Relaxed surfaces of SnCu2Ni (F-43m)

Miller indices refer to the conventional cell with roughly a = 6.0 Å. A slab's termination, or an adsorbate's site, needn't be the most stable one. Unless it was free, the lattice is the bulk crystal's, which may come from another functional.

A (110) slab (8 Cu, 4 Ni and 4 Sn atoms), relaxed in RPBE with the first 8 atoms held:
16
Lattice="4.336 0 0 0 6.1321 0 0 0 20.784" pbc="T T F"
Cu 2.168 0 9.308
Cu 0 1.533 9.308
Sn 2.168 3.066 9.308
Ni 0 4.599 9.308
Sn 0 0 11.476
Ni 2.168 1.533 11.476
Cu 0 3.066 11.476
Cu 2.168 4.599 11.476
Sn 0 0.069 6.909
Cu 0 3.062 7.236
Cu 2.168 4.644 7.19
Ni 2.168 1.488 7.298
Ni 0 4.554 13.486
Cu 2.168 6.128 13.548
Cu 0 1.578 13.594
Sn 2.168 3.135 13.875

A (110) slab (8 Cu, 4 Ni and 4 Sn atoms), relaxed in RPBE with the first 8 atoms held:
16
Lattice="4.336 0 0 0 6.1321 0 0 0 20.784" pbc="T T F"
Sn 0 0.069 5.659
Cu 2.168 4.644 5.94
Ni 2.168 1.488 6.048
Cu 0 3.062 5.986
Cu 2.168 0 8.058
Cu 0 1.533 8.058
Sn 2.168 3.066 8.058
Ni 0 4.599 8.058
Cu 0 3.051 10.085
Sn 0 0.011 10.213
Ni 2.168 1.673 10.383
Cu 2.168 4.427 10.361
Ni 0 4.46 12.146
Cu 0 1.704 12.243
Cu 2.168 6.113 12.259
Sn 2.168 3.174 12.844

A (110) slab with H added as an adsorbate (16 Cu, 1 H, 8 Ni and 8 Sn atoms), relaxed in RPBE with the first 16 atoms held:
33
Lattice="4.336 6.1321 0 -4.336 6.1321 0 0 0 20.784" pbc="T T F"
Sn 0 0.069 5.659
Sn 0 6.201 5.659
Cu -2.168 4.644 5.94
Cu 2.168 4.644 5.94
Cu 0 3.062 5.986
Ni -2.168 7.62 6.048
Ni 2.168 7.62 6.048
Cu 0 9.194 5.986
Cu 0 1.533 8.058
Sn -2.168 3.066 8.058
Sn 2.168 3.066 8.058
Ni 0 4.599 8.058
Cu -2.168 6.132 8.058
Cu 2.168 6.132 8.058
Cu 0 7.665 8.058
Ni 0 10.731 8.058
Sn 0 0.007 10.144
Cu 0 2.963 10.153
Sn 0 6.137 10.228
Cu 0 9.253 10.177
Cu -2.141 4.466 10.322
Cu 2.141 4.466 10.322
Ni -2.136 7.757 10.314
Ni 2.136 7.757 10.314
Ni 0 4.413 12.149
Cu -2.119 6.117 12.297
Cu 2.119 6.117 12.297
Cu 0 7.805 12.276
Ni 0 10.82 12.269
Cu 0 1.503 12.374
Sn -2.181 3.141 12.736
Sn 2.181 3.141 12.736
H 0 12.184 13.167

A (110) slab with H added as an adsorbate (16 Cu, 1 H, 8 Ni and 8 Sn atoms), relaxed in RPBE with the first 16 atoms held:
33
Lattice="4.336 6.1321 0 -4.336 6.1321 0 0 0 20.784" pbc="T T F"
Sn 0 0.069 5.659
Sn 0 6.201 5.659
Cu -2.168 4.644 5.94
Cu 2.168 4.644 5.94
Cu 0 3.062 5.986
Ni -2.168 7.62 6.048
Ni 2.168 7.62 6.048
Cu 0 9.194 5.986
Cu 0 1.533 8.058
Sn -2.168 3.066 8.058
Sn 2.168 3.066 8.058
Ni 0 4.599 8.058
Cu -2.168 6.132 8.058
Cu 2.168 6.132 8.058
Cu 0 7.665 8.058
Ni 0 10.731 8.058
Cu -0.27 3.126 10.187
Sn -0.261 6.136 10.15
Sn 4.079 6.139 10.233
Cu -0.268 9.086 10.163
Cu -2.492 4.46 10.318
Cu 1.907 4.468 10.306
Ni 1.919 7.749 10.285
Ni -2.482 7.762 10.301
Ni -0.288 10.547 12.152
Cu -0.267 1.674 12.281
Ni -0.344 4.69 12.281
Cu -2.508 6.113 12.338
Cu 1.953 6.128 12.262
Cu -0.351 7.624 12.386
Sn 1.844 3.195 12.737
Sn 1.867 9.209 12.707
H -0.855 6.036 13.134

A (110) slab with H added as an adsorbate (16 Cu, 1 H, 8 Ni and 8 Sn atoms), relaxed in RPBE with the first 16 atoms held:
33
Lattice="4.336 6.1321 0 -4.336 6.1321 0 0 0 20.784" pbc="T T F"
Sn 0 0.069 5.659
Sn 0 6.201 5.659
Cu -2.168 4.644 5.94
Cu 2.168 4.644 5.94
Cu 0 3.062 5.986
Ni -2.168 7.62 6.048
Ni 2.168 7.62 6.048
Cu 0 9.194 5.986
Cu 0 1.533 8.058
Sn -2.168 3.066 8.058
Sn 2.168 3.066 8.058
Ni 0 4.599 8.058
Cu -2.168 6.132 8.058
Cu 2.168 6.132 8.058
Cu 0 7.665 8.058
Ni 0 10.731 8.058
Cu 0.006 3.08 10.12
Cu -0.006 9.212 10.12
Cu 2.168 4.553 10.201
Ni 2.168 7.664 10.188
Sn -4.27 6.111 10.268
Sn -0.066 6.111 10.268
Cu -2.168 4.285 10.412
Ni -2.168 7.903 10.368
Cu 2.168 6.082 12.198
Cu -2.168 6.239 12.199
Cu 0.222 1.752 12.251
Ni -0.346 4.403 12.296
Cu -0.222 7.884 12.251
Ni 0.346 10.535 12.296
Sn 2.168 3.47 12.787
Sn 2.168 8.708 12.83
H -2.168 4.868 13.052

A (110) slab (16 Cu, 8 Ni and 8 Sn atoms), relaxed in RPBE with the first 16 atoms held:
32
Lattice="4.336 6.1321 0 -4.336 6.1321 0 0 0 20.784" pbc="T T F"
Sn 0 0.069 5.659
Sn 0 6.201 5.659
Cu -2.168 4.644 5.94
Cu 2.168 4.644 5.94
Cu 0 3.062 5.986
Ni -2.168 7.62 6.048
Ni 2.168 7.62 6.048
Cu 0 9.194 5.986
Cu 0 1.533 8.058
Sn -2.168 3.066 8.058
Sn 2.168 3.066 8.058
Ni 0 4.599 8.058
Cu -2.168 6.132 8.058
Cu 2.168 6.132 8.058
Cu 0 7.665 8.058
Ni 0 10.731 8.058
Cu -0.188 3.051 10.095
Cu -0.188 9.179 10.095
Sn -0.192 6.147 10.208
Sn 4.144 6.146 10.208
Cu -2.378 4.44 10.335
Cu 1.959 4.441 10.337
Ni 1.968 7.798 10.347
Ni -2.371 7.799 10.354
Ni -0.204 4.475 12.147
Ni -0.2 10.604 12.147
Cu -0.197 1.69 12.25
Cu -2.362 6.116 12.252
Cu 1.974 6.122 12.252
Cu -0.204 7.819 12.253
Sn 1.969 3.175 12.804
Sn 1.969 9.296 12.798
